Relaxed structures from a DFT study of these cases:
- the reaction Mo(CO)5* + H2 → Mo(CO)4(H2)* + CO on amorphous HfO2 with 6.7 OH per nm², carrying the product of Mo(CO)6 → Mo(CO)5* + CO
- H2 adsorbed on amorphous HfO2 with 6.7 OH per nm², carrying the product of Mo(CO)6 → Mo(CO)5* + CO
- the reaction Mo(CO)5* + H2 → Mo(CO)5(H2) (which leaves the surface) on amorphous HfO2 with 6.7 OH per nm², carrying the product of Mo(CO)6 → Mo(CO)5* + CO

They can include metastable forms and reference structures, such as a clean host or a free molecule. Learned potentials proposed many of the starting structures, and made any amorphous part.

A slab (C5H14Hf28MoO68), relaxed in r2SCAN+rVV10 with the first 49 atoms held:
116
Lattice="11.0452 0 0 -0.3012 10.8186 0 0 0 30" pbc="T T F"
H 3.936 6.808 6
O 4.146 7.474 6.655
H 0.503 1.544 7.021
H 2.618 3.776 7.006
O 1.034 0.885 7.479
O 1.971 3.436 7.627
H 6.892 8.544 7.691
O 1.544 9.102 7.87
O 9.528 8.735 8.066
Hf 3.057 7.979 8.209
H 4.377 10.627 8.22
O 2.018 6.307 8.3
O 4.565 9.685 8.312
O 6.901 8.256 8.61
Hf -0.088 9.996 8.558
O 10.165 4.413 8.75
Hf 2.333 1.742 8.914
O 4.261 1.958 8.916
Hf 1.026 4.792 8.981
H 6.879 6.044 8.958
O 9.872 0.572 9.287
O 6.962 5.309 9.578
O 7.57 2.533 9.751
Hf 8.725 8.243 9.782
O 1.72 0.124 9.932
Hf 5.617 9.168 10.042
O 1.548 3.061 10.13
Hf 8.717 4.309 10.109
O 3.958 7.954 10.117
Hf 5.618 2.347 10.356
O 9.403 6.454 10.39
O 10.53 9.066 10.431
O 5.564 0.263 10.567
Hf 8.797 1.012 10.78
O 7.66 9.826 10.836
O 0.983 5.385 10.872
O 5.046 4.194 10.951
O 6.887 7.56 10.973
O 9.74 2.813 11.216
Hf 6.206 5.764 11.69
O 1.466 8.172 11.661
Hf 0.732 10.249 11.7
Hf -0.152 6.857 11.828
Hf 0.517 3.438 11.92
O 7.726 4.499 11.956
O 4.279 2.08 12.061
O 6.846 1.814 12.203
Hf 3.387 7.977 12.179
O 5.192 9.052 12.168
O 9.961 0.17 12.254
O 0.984 1.479 12.337
O 4.173 6.114 12.329
O 2.799 10.178 12.543
Hf 5.155 0.3 12.635
O 10.291 5.038 12.585
Hf 4.022 4.003 12.767
O 9.398 8.099 12.808
Hf 7.377 8.687 12.758
O 2.084 3.883 13.16
O 6.748 6.87 13.462
O 6.697 10.454 13.511
Hf 7.474 3.123 13.607
O 5.774 4.254 13.6
O 0.453 9.905 13.722
O 0.402 6.862 13.906
Hf 10.782 1.063 13.981
O -0.077 3.153 14.213
O 3.016 8.118 14.245
O 8.851 1.727 14.275
O 4.419 0.17 14.522
Hf 10.243 5.144 14.568
O 8.284 4.711 14.804
Hf 10.166 8.597 14.755
Hf 2.245 10.09 14.756
H 5.743 4.955 14.862
O 7.896 8.725 14.897
O 3.198 5.224 15.007
O 1.561 1.23 15.068
O 6.55 1.87 15.085
Hf 7.9 0.139 15.169
Hf 1.858 3.33 15.159
O 3.894 2.886 15.255
O 9.612 10.502 15.34
Hf 7.475 6.651 15.371
Hf 1.925 6.806 15.38
O 9.498 6.825 15.604
O 0.753 5.039 15.812
O 5.837 5.396 15.784
O 0.982 8.631 15.85
Hf 4.898 1.358 16.075
O 3.113 10.691 16.701
O 6.17 10.749 16.705
Hf 4.19 4.708 16.79
H 6.031 9.895 17.132
O 2.383 3.592 17.235
O 2.982 6.49 17.155
O 6.953 7.304 17.244
H 2.537 10.711 17.472
O 5.077 2.858 17.572
H 1.704 4.121 17.67
H 6.234 6.778 17.655
H 3.089 6.918 18.008
O 9.151 0.254 18.097
H 5.651 2.879 18.341
C 8.57 9.98 18.341
O 4.995 5.582 18.438
O -0.086 6.945 18.436
C 9.9 7.363 18.569
H 5.48 5.154 19.145
Mo 8.069 8.149 19.06
C 6.3 8.961 19.679
C 7.608 6.422 20.057
O 5.335 9.452 20.057
O 7.363 5.484 20.67
C 8.916 8.784 20.713
O 9.413 9.158 21.683

A slab (C5H16Hf28MoO68), relaxed in r2SCAN+rVV10 with the first 49 atoms held:
118
Lattice="11.0452 0 0 -0.3012 10.8186 0 0 0 30" pbc="T T F"
H 3.936 6.808 6
O 4.146 7.474 6.655
H 0.503 1.544 7.021
H 2.618 3.776 7.006
O 1.034 0.885 7.479
O 1.971 3.436 7.627
H 6.892 8.544 7.691
O 1.544 9.102 7.87
O 9.528 8.735 8.066
Hf 3.057 7.979 8.209
H 4.377 10.627 8.22
O 2.018 6.307 8.3
O 4.565 9.685 8.312
O 6.901 8.256 8.61
Hf -0.088 9.996 8.558
O 10.165 4.413 8.75
Hf 2.333 1.742 8.914
O 4.261 1.958 8.916
Hf 1.026 4.792 8.981
H 6.879 6.044 8.958
O 9.872 0.572 9.287
O 6.962 5.309 9.578
O 7.57 2.533 9.751
Hf 8.725 8.243 9.782
O 1.72 0.124 9.932
Hf 5.617 9.168 10.042
O 1.548 3.061 10.13
Hf 8.717 4.309 10.109
O 3.958 7.954 10.117
Hf 5.618 2.347 10.356
O 9.403 6.454 10.39
O 10.53 9.066 10.431
O 5.564 0.263 10.567
Hf 8.797 1.012 10.78
O 7.66 9.826 10.836
O 0.983 5.385 10.872
O 5.046 4.194 10.951
O 6.887 7.56 10.973
O 9.74 2.813 11.216
Hf 6.206 5.764 11.69
O 1.466 8.172 11.661
Hf 0.732 10.249 11.7
Hf -0.152 6.857 11.828
Hf 0.517 3.438 11.92
O 7.726 4.499 11.956
O 4.279 2.08 12.061
O 6.846 1.814 12.203
Hf 3.387 7.977 12.179
O 5.192 9.052 12.168
O 9.961 0.17 12.254
O 0.984 1.479 12.337
O 4.173 6.114 12.329
O 2.8 10.177 12.542
Hf 5.155 0.3 12.635
O 10.291 5.038 12.585
Hf 4.022 4.003 12.767
O 9.397 8.099 12.808
Hf 7.376 8.687 12.759
O 2.084 3.883 13.161
O 6.748 6.87 13.461
O 6.696 10.454 13.513
Hf 7.473 3.122 13.608
O 5.774 4.253 13.6
O 0.453 9.905 13.721
O 0.402 6.863 13.906
Hf 10.782 1.063 13.981
O -0.078 3.154 14.214
O 3.016 8.118 14.245
O 8.851 1.727 14.276
O 4.416 0.173 14.521
Hf 10.243 5.145 14.569
O 8.284 4.711 14.803
Hf 10.166 8.596 14.754
Hf 2.245 10.091 14.755
H 5.742 4.955 14.862
O 7.895 8.724 14.897
O 3.197 5.225 15.008
O 1.561 1.231 15.068
O 6.551 1.871 15.088
Hf 7.9 0.139 15.171
Hf 1.857 3.331 15.159
O 3.894 2.888 15.257
O 9.612 10.501 15.337
Hf 7.475 6.649 15.37
Hf 1.924 6.807 15.381
O 9.498 6.825 15.605
O 0.752 5.041 15.812
O 5.836 5.395 15.784
O 0.981 8.632 15.849
Hf 4.897 1.358 16.076
O 3.111 10.691 16.7
O 6.163 10.745 16.702
Hf 4.19 4.708 16.791
H 6.021 9.89 17.127
O 2.381 3.595 17.236
O 2.982 6.49 17.156
O 6.956 7.3 17.244
H 2.536 10.709 17.471
O 5.075 2.857 17.574
H 1.702 4.126 17.668
H 6.237 6.773 17.655
H 3.089 6.918 18.009
O 9.135 0.245 18.077
H 5.649 2.878 18.342
C 8.564 9.97 18.334
O 4.998 5.582 18.437
O -0.077 6.94 18.402
C 9.911 7.36 18.551
H 5.484 5.155 19.144
Mo 8.08 8.139 19.057
C 6.301 8.93 19.675
C 7.635 6.402 20.045
O 5.322 9.405 20.039
O 7.4 5.455 20.649
C 8.927 8.777 20.709
O 9.423 9.152 21.68
H 5.368 1.748 24.412
H 6.056 1.676 24.68

A slab (C5H16Hf28MoO68), relaxed in r2SCAN+rVV10 with the first 49 atoms held:
118
Lattice="11.0452 0 0 -0.3012 10.8186 0 0 0 30" pbc="T T F"
H 3.936 6.808 6
O 4.146 7.474 6.655
H 0.503 1.544 7.021
H 2.618 3.776 7.006
O 1.034 0.885 7.479
O 1.971 3.436 7.627
H 6.892 8.544 7.691
O 1.544 9.102 7.87
O 9.528 8.735 8.066
Hf 3.057 7.979 8.209
H 4.377 10.627 8.22
O 2.018 6.307 8.3
O 4.565 9.685 8.312
O 6.901 8.256 8.61
Hf -0.088 9.996 8.558
O 10.165 4.413 8.75
Hf 2.333 1.742 8.914
O 4.261 1.958 8.916
Hf 1.026 4.792 8.981
H 6.879 6.044 8.958
O 9.872 0.572 9.287
O 6.962 5.309 9.578
O 7.57 2.533 9.751
Hf 8.725 8.243 9.782
O 1.72 0.124 9.932
Hf 5.617 9.168 10.042
O 1.548 3.061 10.13
Hf 8.717 4.309 10.109
O 3.958 7.954 10.117
Hf 5.618 2.347 10.356
O 9.403 6.454 10.39
O 10.53 9.066 10.431
O 5.564 0.263 10.567
Hf 8.797 1.012 10.78
O 7.66 9.826 10.836
O 0.983 5.385 10.872
O 5.046 4.194 10.951
O 6.887 7.56 10.973
O 9.74 2.813 11.216
Hf 6.206 5.764 11.69
O 1.466 8.172 11.661
Hf 0.732 10.249 11.7
Hf -0.152 6.857 11.828
Hf 0.517 3.438 11.92
O 7.726 4.499 11.956
O 4.279 2.08 12.061
O 6.846 1.814 12.203
Hf 3.387 7.977 12.179
O 5.192 9.052 12.168
O 9.961 0.169 12.254
O 0.984 1.479 12.337
O 4.173 6.114 12.329
O 2.8 10.177 12.543
Hf 5.156 0.3 12.635
O 10.291 5.038 12.585
Hf 4.022 4.003 12.766
O 9.397 8.098 12.806
Hf 7.376 8.687 12.758
O 2.084 3.882 13.161
O 6.747 6.87 13.461
O 6.696 10.454 13.513
Hf 7.472 3.122 13.608
O 5.773 4.252 13.6
O 0.453 9.904 13.722
O 0.401 6.863 13.906
Hf 10.782 1.063 13.982
O -0.077 3.153 14.214
O 3.014 8.119 14.245
O 8.851 1.726 14.275
O 4.417 0.177 14.52
Hf 10.243 5.144 14.568
O 8.283 4.711 14.804
Hf 10.164 8.596 14.753
Hf 2.247 10.093 14.755
H 5.74 4.955 14.863
O 7.896 8.724 14.896
O 3.197 5.225 15.008
O 1.562 1.23 15.068
O 6.551 1.87 15.089
Hf 7.9 0.139 15.17
Hf 1.858 3.331 15.161
O 3.894 2.888 15.263
O 9.612 10.501 15.339
Hf 7.474 6.649 15.37
Hf 1.925 6.806 15.38
O 9.497 6.825 15.603
O 0.752 5.04 15.81
O 5.835 5.396 15.784
O 0.979 8.631 15.853
Hf 4.898 1.357 16.079
O 3.117 10.688 16.699
O 6.168 10.746 16.705
Hf 4.19 4.708 16.793
H 6.026 9.891 17.129
O 2.38 3.598 17.237
O 2.982 6.493 17.156
O 6.957 7.302 17.244
H 2.545 10.689 17.473
O 5.076 2.858 17.576
H 1.7 4.129 17.67
H 6.238 6.777 17.657
H 3.088 6.922 18.008
O 9.152 0.241 18.092
H 0.808 9.704 18.2
H 5.651 2.88 18.343
C 8.592 9.961 18.331
O 4.998 5.583 18.438
O -0.093 6.84 18.37
C 9.911 7.297 18.525
H 0.884 10.023 18.871
Mo 8.106 8.124 19.05
H 5.48 5.159 19.149
C 6.351 8.942 19.697
C 7.633 6.406 20.052
O 5.387 9.429 20.083
O 7.376 5.473 20.669
C 8.993 8.751 20.684
O 9.516 9.122 21.643

A slab (C5H14Hf28MoO68), relaxed in r2SCAN+rVV10 with the first 49 atoms held:
116
Lattice="11.0452 0 0 -0.3012 10.8186 0 0 0 30" pbc="T T F"
H 3.936 6.808 6
O 4.146 7.474 6.655
H 0.503 1.544 7.021
H 2.618 3.776 7.006
O 1.034 0.885 7.479
O 1.971 3.436 7.627
H 6.892 8.544 7.691
O 1.544 9.102 7.87
O 9.528 8.735 8.066
Hf 3.057 7.979 8.209
H 4.377 10.627 8.22
O 2.018 6.307 8.3
O 4.565 9.685 8.312
O 6.901 8.256 8.61
Hf -0.088 9.996 8.558
O 10.165 4.413 8.75
Hf 2.333 1.742 8.914
O 4.261 1.958 8.916
Hf 1.026 4.792 8.981
H 6.879 6.044 8.958
O 9.872 0.572 9.287
O 6.962 5.309 9.578
O 7.57 2.533 9.751
Hf 8.725 8.243 9.782
O 1.72 0.124 9.932
Hf 5.617 9.168 10.042
O 1.548 3.061 10.13
Hf 8.717 4.309 10.109
O 3.958 7.954 10.117
Hf 5.618 2.347 10.356
O 9.403 6.454 10.39
O 10.53 9.066 10.431
O 5.564 0.263 10.567
Hf 8.797 1.012 10.78
O 7.66 9.826 10.836
O 0.983 5.385 10.872
O 5.046 4.194 10.951
O 6.887 7.56 10.973
O 9.74 2.813 11.216
Hf 6.206 5.764 11.69
O 1.466 8.172 11.661
Hf 0.732 10.249 11.7
Hf -0.152 6.857 11.828
Hf 0.517 3.438 11.92
O 7.726 4.499 11.956
O 4.279 2.08 12.061
O 6.846 1.814 12.203
Hf 3.387 7.977 12.179
O 5.192 9.052 12.168
O 9.96 0.169 12.255
O 0.983 1.479 12.337
O 4.172 6.114 12.328
O 2.8 10.178 12.543
Hf 5.155 0.3 12.636
O 10.291 5.038 12.585
Hf 4.021 4.005 12.766
O 9.398 8.098 12.807
Hf 7.377 8.687 12.758
O 2.084 3.879 13.161
O 6.746 6.87 13.46
O 6.696 10.454 13.511
Hf 7.472 3.122 13.608
O 5.772 4.251 13.6
O 0.453 9.905 13.721
O 0.402 6.862 13.906
Hf 10.783 1.063 13.982
O -0.077 3.154 14.215
O 3.016 8.117 14.245
O 8.851 1.727 14.275
O 4.419 0.17 14.524
Hf 10.243 5.144 14.569
O 8.284 4.711 14.802
Hf 10.167 8.596 14.754
Hf 2.246 10.089 14.756
H 5.74 4.953 14.863
O 7.896 8.724 14.895
O 3.197 5.221 15.007
O 1.562 1.23 15.068
O 6.55 1.868 15.085
Hf 7.901 0.138 15.169
Hf 1.857 3.331 15.162
O 3.894 2.885 15.269
O 9.612 10.501 15.34
Hf 7.474 6.648 15.368
Hf 1.925 6.805 15.382
O 9.497 6.825 15.605
O 0.752 5.041 15.813
O 5.836 5.394 15.784
O 0.982 8.632 15.848
Hf 4.901 1.355 16.08
O 3.113 10.69 16.702
O 6.179 10.753 16.713
Hf 4.191 4.703 16.793
H 6.052 9.9 17.148
O 2.379 3.597 17.239
O 2.985 6.488 17.154
O 6.954 7.302 17.24
H 2.537 10.708 17.472
O 5.079 2.853 17.578
H 1.701 4.129 17.673
H 6.234 6.777 17.651
H 3.088 6.912 18.01
O 9.182 0.207 18.123
H 5.652 2.877 18.347
O 4.993 5.575 18.44
O -0.053 6.905 18.377
C 8.595 9.935 18.364
C 9.933 7.321 18.531
H 5.481 5.151 19.148
Mo 8.106 8.09 19.061
C 6.345 8.875 19.743
C 7.67 6.331 20.01
O 5.387 9.344 20.164
O 7.44 5.367 20.59
C 8.979 8.686 20.713
O 9.493 9.036 21.684

A slab (C4H16Hf28MoO67), relaxed in r2SCAN+rVV10 with the first 49 atoms held:
116
Lattice="11.0452 0 0 -0.3012 10.8186 0 0 0 30" pbc="T T F"
H 3.936 6.808 6
O 4.146 7.474 6.655
H 0.503 1.544 7.021
H 2.618 3.776 7.006
O 1.034 0.885 7.479
O 1.971 3.436 7.627
H 6.892 8.544 7.691
O 1.544 9.102 7.87
O 9.528 8.735 8.066
Hf 3.057 7.979 8.209
H 4.377 10.627 8.22
O 2.018 6.307 8.3
O 4.565 9.685 8.312
O 6.901 8.256 8.61
Hf -0.088 9.996 8.558
O 10.165 4.413 8.75
Hf 2.333 1.742 8.914
O 4.261 1.958 8.916
Hf 1.026 4.792 8.981
H 6.879 6.044 8.958
O 9.872 0.572 9.287
O 6.962 5.309 9.578
O 7.57 2.533 9.751
Hf 8.725 8.243 9.782
O 1.72 0.124 9.932
Hf 5.617 9.168 10.042
O 1.548 3.061 10.13
Hf 8.717 4.309 10.109
O 3.958 7.954 10.117
Hf 5.618 2.347 10.356
O 9.403 6.454 10.39
O 10.53 9.066 10.431
O 5.564 0.263 10.567
Hf 8.797 1.012 10.78
O 7.66 9.826 10.836
O 0.983 5.385 10.872
O 5.046 4.194 10.951
O 6.887 7.56 10.973
O 9.74 2.813 11.216
Hf 6.206 5.764 11.69
O 1.466 8.172 11.661
Hf 0.732 10.249 11.7
Hf -0.152 6.857 11.828
Hf 0.517 3.438 11.92
O 7.726 4.499 11.956
O 4.279 2.08 12.061
O 6.846 1.814 12.203
Hf 3.387 7.977 12.179
O 5.192 9.052 12.168
O 9.968 0.179 12.244
O 0.998 1.49 12.345
O 4.182 6.121 12.346
O 2.791 10.171 12.53
Hf 5.172 0.298 12.63
O 10.284 5.046 12.588
Hf 4.035 3.968 12.809
O 9.397 8.107 12.814
Hf 7.371 8.698 12.77
O 2.071 3.979 13.151
O 6.767 6.877 13.469
O 6.696 10.46 13.548
Hf 7.482 3.136 13.6
O 5.804 4.3 13.603
O 0.449 9.908 13.715
O 0.403 6.863 13.91
Hf 10.764 1.065 13.972
O -0.08 3.158 14.184
O 8.84 1.733 14.295
O 3.008 8.132 14.255
O 4.393 0.178 14.488
Hf 10.254 5.144 14.571
Hf 10.158 8.605 14.749
Hf 2.236 10.094 14.738
O 8.298 4.716 14.815
H 5.766 4.97 14.867
O 7.894 8.72 14.92
O 3.869 2.877 14.951
O 1.529 1.245 15.075
O 6.547 1.915 15.109
Hf 1.855 3.321 15.104
O 3.223 5.295 15.059
Hf 7.888 0.162 15.231
O 9.609 10.497 15.302
Hf 7.501 6.662 15.378
Hf 1.9 6.831 15.38
O 9.52 6.827 15.621
O 0.768 5.016 15.82
O 5.856 5.416 15.799
O 0.975 8.651 15.849
Hf 4.826 1.434 15.989
O 5.96 10.724 16.574
O 3.068 10.76 16.678
Hf 4.187 4.843 16.806
H 5.702 9.868 16.931
O 2.531 3.492 17.161
O 2.913 6.54 17.208
O 7.034 7.274 17.294
H 2.762 0.002 17.42
O 5.149 2.994 17.452
O 8.741 0.472 17.609
H 6.08 3.097 17.679
H 1.834 3.878 17.704
H 6.292 6.78 17.711
H 2.97 7.002 18.048
C 8.31 10.216 18.081
O 5.013 5.717 18.461
O -0.053 7.53 18.508
C 9.895 7.86 18.556
Mo 7.983 8.523 18.915
H 5.459 5.149 19.094
C 6.177 9.289 19.457
H 7.933 6.686 19.815
O 5.208 9.804 19.796
H 7.222 6.965 19.99
C 8.722 9.341 20.533
O 9.152 9.834 21.485

A slab (C4H16Hf28MoO67), relaxed in r2SCAN+rVV10 with the first 49 atoms held:
116
Lattice="11.0452 0 0 -0.3012 10.8186 0 0 0 30" pbc="T T F"
H 3.936 6.808 6
O 4.146 7.474 6.655
H 0.503 1.544 7.021
H 2.618 3.776 7.006
O 1.034 0.885 7.479
O 1.971 3.436 7.627
H 6.892 8.544 7.691
O 1.544 9.102 7.87
O 9.528 8.735 8.066
Hf 3.057 7.979 8.209
H 4.377 10.627 8.22
O 2.018 6.307 8.3
O 4.565 9.685 8.312
O 6.901 8.256 8.61
Hf -0.088 9.996 8.558
O 10.165 4.413 8.75
Hf 2.333 1.742 8.914
O 4.261 1.958 8.916
Hf 1.026 4.792 8.981
H 6.879 6.044 8.958
O 9.872 0.572 9.287
O 6.962 5.309 9.578
O 7.57 2.533 9.751
Hf 8.725 8.243 9.782
O 1.72 0.124 9.932
Hf 5.617 9.168 10.042
O 1.548 3.061 10.13
Hf 8.717 4.309 10.109
O 3.958 7.954 10.117
Hf 5.618 2.347 10.356
O 9.403 6.454 10.39
O 10.53 9.066 10.431
O 5.564 0.263 10.567
Hf 8.797 1.012 10.78
O 7.66 9.826 10.836
O 0.983 5.385 10.872
O 5.046 4.194 10.951
O 6.887 7.56 10.973
O 9.74 2.813 11.216
Hf 6.206 5.764 11.69
O 1.466 8.172 11.661
Hf 0.732 10.249 11.7
Hf -0.152 6.857 11.828
Hf 0.517 3.438 11.92
O 7.726 4.499 11.956
O 4.279 2.08 12.061
O 6.846 1.814 12.203
Hf 3.387 7.977 12.179
O 5.192 9.052 12.168
O 9.962 0.172 12.246
O 0.987 1.481 12.338
O 4.176 6.113 12.334
O 2.799 10.166 12.529
Hf 5.169 0.299 12.634
O 10.289 5.041 12.583
Hf 4.023 3.997 12.77
O 9.393 8.098 12.81
Hf 7.369 8.695 12.77
O 2.081 3.893 13.164
O 6.751 6.87 13.466
O 6.691 10.455 13.547
Hf 7.471 3.117 13.616
O 5.774 4.249 13.608
O 0.453 9.902 13.713
O 0.402 6.86 13.905
Hf 10.77 1.063 13.973
O -0.087 3.157 14.205
O 3.018 8.125 14.25
O 8.842 1.721 14.287
O 4.368 0.233 14.487
Hf 10.241 5.143 14.566
Hf 10.164 8.589 14.748
Hf 2.236 10.094 14.738
O 8.281 4.713 14.803
H 5.745 4.957 14.866
O 7.89 8.712 14.914
O 3.196 5.246 15.012
O 1.542 1.238 15.071
O 6.559 1.881 15.136
Hf 7.903 0.141 15.227
O 3.882 2.909 15.24
Hf 1.846 3.326 15.153
O 9.619 10.485 15.299
Hf 7.479 6.648 15.375
Hf 1.917 6.816 15.378
O 9.501 6.819 15.615
O 0.747 5.041 15.816
O 5.835 5.4 15.79
O 0.976 8.633 15.845
Hf 4.873 1.361 16.065
O 5.993 10.632 16.575
O 3.085 10.684 16.683
Hf 4.176 4.715 16.776
H 5.779 9.756 16.913
O 2.376 3.593 17.232
O 2.968 6.489 17.167
O 6.984 7.266 17.285
H 2.502 10.692 17.447
O 8.761 0.414 17.624
O 5.051 2.859 17.573
H 1.692 4.129 17.649
H 6.256 6.744 17.688
H 3.07 6.922 18.018
C 8.322 10.16 18.095
H 5.685 2.871 18.292
O 5.003 5.587 18.441
O -0.09 7.43 18.487
C 9.863 7.772 18.549
Mo 7.965 8.47 18.926
H 5.477 5.081 19.103
C 6.19 9.294 19.476
H 7.869 6.629 19.806
O 5.248 9.858 19.818
H 7.163 6.923 19.978
C 8.723 9.256 20.549
O 9.169 9.728 21.505

A slab (C5H16Hf28MoO68), relaxed in r2SCAN+rVV10 with the first 49 atoms held:
118
Lattice="11.0452 0 0 -0.3012 10.8186 0 0 0 30" pbc="T T F"
H 3.936 6.808 6
O 4.146 7.474 6.655
H 0.503 1.544 7.021
H 2.618 3.776 7.006
O 1.034 0.885 7.479
O 1.971 3.436 7.627
H 6.892 8.544 7.691
O 1.544 9.102 7.87
O 9.528 8.735 8.066
Hf 3.057 7.979 8.209
H 4.377 10.627 8.22
O 2.018 6.307 8.3
O 4.565 9.685 8.312
O 6.901 8.256 8.61
Hf -0.088 9.996 8.558
O 10.165 4.413 8.75
Hf 2.333 1.742 8.914
O 4.261 1.958 8.916
Hf 1.026 4.792 8.981
H 6.879 6.044 8.958
O 9.872 0.572 9.287
O 6.962 5.309 9.578
O 7.57 2.533 9.751
Hf 8.725 8.243 9.782
O 1.72 0.124 9.932
Hf 5.617 9.168 10.042
O 1.548 3.061 10.13
Hf 8.717 4.309 10.109
O 3.958 7.954 10.117
Hf 5.618 2.347 10.356
O 9.403 6.454 10.39
O 10.53 9.066 10.431
O 5.564 0.263 10.567
Hf 8.797 1.012 10.78
O 7.66 9.826 10.836
O 0.983 5.385 10.872
O 5.046 4.194 10.951
O 6.887 7.56 10.973
O 9.74 2.813 11.216
Hf 6.206 5.764 11.69
O 1.466 8.172 11.661
Hf 0.732 10.249 11.7
Hf -0.152 6.857 11.828
Hf 0.517 3.438 11.92
O 7.726 4.499 11.956
O 4.279 2.08 12.061
O 6.846 1.814 12.203
Hf 3.387 7.977 12.179
O 5.192 9.052 12.168
O 9.961 0.17 12.254
O 0.985 1.48 12.337
O 4.173 6.115 12.33
O 2.799 10.178 12.543
Hf 5.156 0.3 12.636
O 10.29 5.039 12.585
Hf 4.023 4.001 12.77
O 9.398 8.099 12.808
Hf 7.377 8.686 12.758
O 2.083 3.889 13.159
O 6.749 6.87 13.461
O 6.697 10.454 13.511
Hf 7.474 3.124 13.605
O 5.777 4.258 13.598
O 0.453 9.905 13.722
O 0.402 6.863 13.906
Hf 10.782 1.064 13.981
O -0.077 3.154 14.212
O 3.014 8.119 14.246
O 8.851 1.728 14.276
O 4.423 0.162 14.523
Hf 10.244 5.145 14.569
O 8.285 4.712 14.805
Hf 10.166 8.598 14.755
Hf 2.246 10.09 14.756
H 5.743 4.959 14.86
O 7.894 8.725 14.898
O 3.198 5.228 15.01
O 1.56 1.231 15.068
O 6.548 1.872 15.08
Hf 7.899 0.141 15.168
O 3.893 2.886 15.234
Hf 1.857 3.331 15.155
O 9.61 10.503 15.338
Hf 7.477 6.65 15.371
Hf 1.923 6.807 15.381
O 9.5 6.826 15.606
O 0.753 5.039 15.812
O 5.836 5.399 15.782
O 0.981 8.633 15.851
Hf 4.895 1.365 16.07
O 3.109 10.701 16.701
O 6.176 10.769 16.715
Hf 4.192 4.713 16.791
O 2.388 3.589 17.23
O 2.978 6.49 17.159
O 6.966 7.295 17.25
H 6.038 9.92 17.153
H 2.527 10.734 17.466
O 5.075 2.865 17.562
H 1.708 4.116 17.666
H 6.245 6.772 17.661
H 3.083 6.92 18.011
O 9.188 0.244 18.101
H 5.689 2.877 18.301
C 8.603 9.968 18.334
O 5.002 5.589 18.436
O -0.085 6.891 18.415
C 9.909 7.327 18.557
H 5.484 5.148 19.137
Mo 8.089 8.143 19.054
H 7.419 2.181 19.243
C 6.332 8.98 19.668
H 7.19 2.615 19.803
O 5.372 9.488 20.039
C 7.609 6.438 20.079
O 7.357 5.52 20.72
C 8.942 8.784 20.702
O 9.442 9.162 21.67

A slab (C5H16Hf28MoO68), relaxed in r2SCAN+rVV10 with the first 49 atoms held:
118
Lattice="11.0452 0 0 -0.3012 10.8186 0 0 0 30" pbc="T T F"
H 3.936 6.808 6
O 4.146 7.474 6.655
H 0.503 1.544 7.021
H 2.618 3.776 7.006
O 1.034 0.885 7.479
O 1.971 3.436 7.627
H 6.892 8.544 7.691
O 1.544 9.102 7.87
O 9.528 8.735 8.066
Hf 3.057 7.979 8.209
H 4.377 10.627 8.22
O 2.018 6.307 8.3
O 4.565 9.685 8.312
O 6.901 8.256 8.61
Hf -0.088 9.996 8.558
O 10.165 4.413 8.75
Hf 2.333 1.742 8.914
O 4.261 1.958 8.916
Hf 1.026 4.792 8.981
H 6.879 6.044 8.958
O 9.872 0.572 9.287
O 6.962 5.309 9.578
O 7.57 2.533 9.751
Hf 8.725 8.243 9.782
O 1.72 0.124 9.932
Hf 5.617 9.168 10.042
O 1.548 3.061 10.13
Hf 8.717 4.309 10.109
O 3.958 7.954 10.117
Hf 5.618 2.347 10.356
O 9.403 6.454 10.39
O 10.53 9.066 10.431
O 5.564 0.263 10.567
Hf 8.797 1.012 10.78
O 7.66 9.826 10.836
O 0.983 5.385 10.872
O 5.046 4.194 10.951
O 6.887 7.56 10.973
O 9.74 2.813 11.216
Hf 6.206 5.764 11.69
O 1.466 8.172 11.661
Hf 0.732 10.249 11.7
Hf -0.152 6.857 11.828
Hf 0.517 3.438 11.92
O 7.726 4.499 11.956
O 4.279 2.08 12.061
O 6.846 1.814 12.203
Hf 3.387 7.977 12.179
O 5.192 9.052 12.168
O 9.969 0.177 12.249
O 0.997 1.488 12.344
O 4.176 6.119 12.341
O 2.794 10.182 12.542
Hf 5.162 0.298 12.634
O 10.285 5.043 12.583
Hf 4.033 3.975 12.798
O 9.398 8.107 12.811
Hf 7.375 8.687 12.761
O 2.076 3.965 13.159
O 6.758 6.874 13.463
O 6.704 10.458 13.517
Hf 7.479 3.135 13.595
O 5.796 4.291 13.6
O 0.45 9.91 13.722
O 0.399 6.866 13.905
Hf 10.775 1.066 13.979
O -0.074 3.156 14.191
O 8.849 1.736 14.285
O 3.004 8.128 14.251
O 4.43 0.138 14.517
Hf 10.246 5.144 14.566
O 8.291 4.714 14.808
Hf 10.157 8.608 14.754
Hf 2.245 10.095 14.752
H 5.742 4.97 14.876
O 7.893 8.725 14.91
O 3.875 2.87 15.024
O 1.543 1.239 15.076
O 6.544 1.895 15.061
Hf 1.861 3.325 15.126
O 3.217 5.285 15.073
Hf 7.888 0.154 15.182
O 9.602 10.508 15.331
Hf 7.493 6.652 15.375
Hf 1.896 6.823 15.373
O 9.514 6.828 15.606
O 0.754 5.026 15.809
O 5.837 5.417 15.799
O 0.975 8.647 15.856
Hf 4.863 1.423 16.011
O 3.093 10.758 16.692
O 6.107 10.798 16.676
Hf 4.181 4.83 16.833
H 5.925 9.961 17.118
O 2.445 3.573 17.191
O 2.865 6.523 17.228
O 7.04 7.253 17.276
H 2.792 0.025 17.437
H 7.993 3.936 17.395
O 5.06 2.95 17.471
H 1.729 4.063 17.614
H 6.354 6.689 17.697
O 9.027 0.305 17.982
H 2.769 7.026 18.039
H 8.081 4.16 18.101
H 5.704 3.058 18.177
C 8.503 10.027 18.275
O 5.12 5.596 18.446
O -0.03 7.06 18.453
C 9.949 7.465 18.578
Mo 8.092 8.208 19.051
H 4.804 6.096 19.199
C 6.279 8.929 19.631
O 5.263 9.342 19.976
C 7.736 6.503 20.154
C 8.907 8.946 20.677
O 7.584 5.617 20.86
O 9.383 9.382 21.633
